Relaxed structures from a DFT study of the Σ3 (110) twist grain boundary in fcc Rh

They can include metastable forms and reference structures, such as a clean host or a free molecule. Learned potentials proposed many of the starting structures, and made any amorphous part.

One form of the boundary (Rh56), relaxed in r2SCAN:
{"group": "P-1", "cell": {"a": 4.655, "b": 6.583, "c": 25.826, "alpha": 94.9, "beta": 90.0, "gamma": 90.0}, "sites": [["Rh", "2i", 0.083, 0.8244, 0.4733], ["Rh", "2i", 0.0831, 0.7896, 0.3682], ["Rh", "2i", 0.0832, 0.1571, 0.975], ["Rh", "2i", 0.0834, 0.2297, 0.1875], ["Rh", "2i", 0.0834, 0.1945, 0.0799], ["Rh", "2i", 0.085, 0.8905, 0.6797], ["Rh", "2i", 0.085, 0.8591, 0.5769], ["Rh", "2i", 0.085, 0.1193, 0.8702], ["Rh", "2i", 0.0902, 0.0954, 0.7668], ["Rh", "2i", 0.244, 0.5849, 0.7332], ["Rh", "2i", 0.2482, 0.4734, 0.9223], ["Rh", "2i", 0.2485, 0.5404, 0.6302], ["Rh", "2i", 0.2488, 0.4365, 0.8201], ["Rh", "2i", 0.2499, 0.5084, 0.5258], ["Rh", "2i", 0.2501, 0.5093, 0.0258], ["Rh", "2i", 0.2512, 0.4375, 0.3201], ["Rh", "2i", 0.2515, 0.5413, 0.1302], ["Rh", "2i", 0.2518, 0.4744, 0.4223], ["Rh", "2i", 0.256, 0.5859, 0.2333], ["Rh", "2i", 0.4098, 0.0964, 0.2668], ["Rh", "2i", 0.415, 0.1203, 0.3702], ["Rh", "2i", 0.415, 0.8601, 0.0769], ["Rh", "2i", 0.415, 0.8914, 0.1797], ["Rh", "2i", 0.4166, 0.1935, 0.5799], ["Rh", "2i", 0.4166, 0.2287, 0.6875], ["Rh", "2i", 0.4168, 0.158, 0.475], ["Rh", "2i", 0.4169, 0.7887, 0.8681], ["Rh", "2i", 0.417, 0.8234, 0.9733]]}
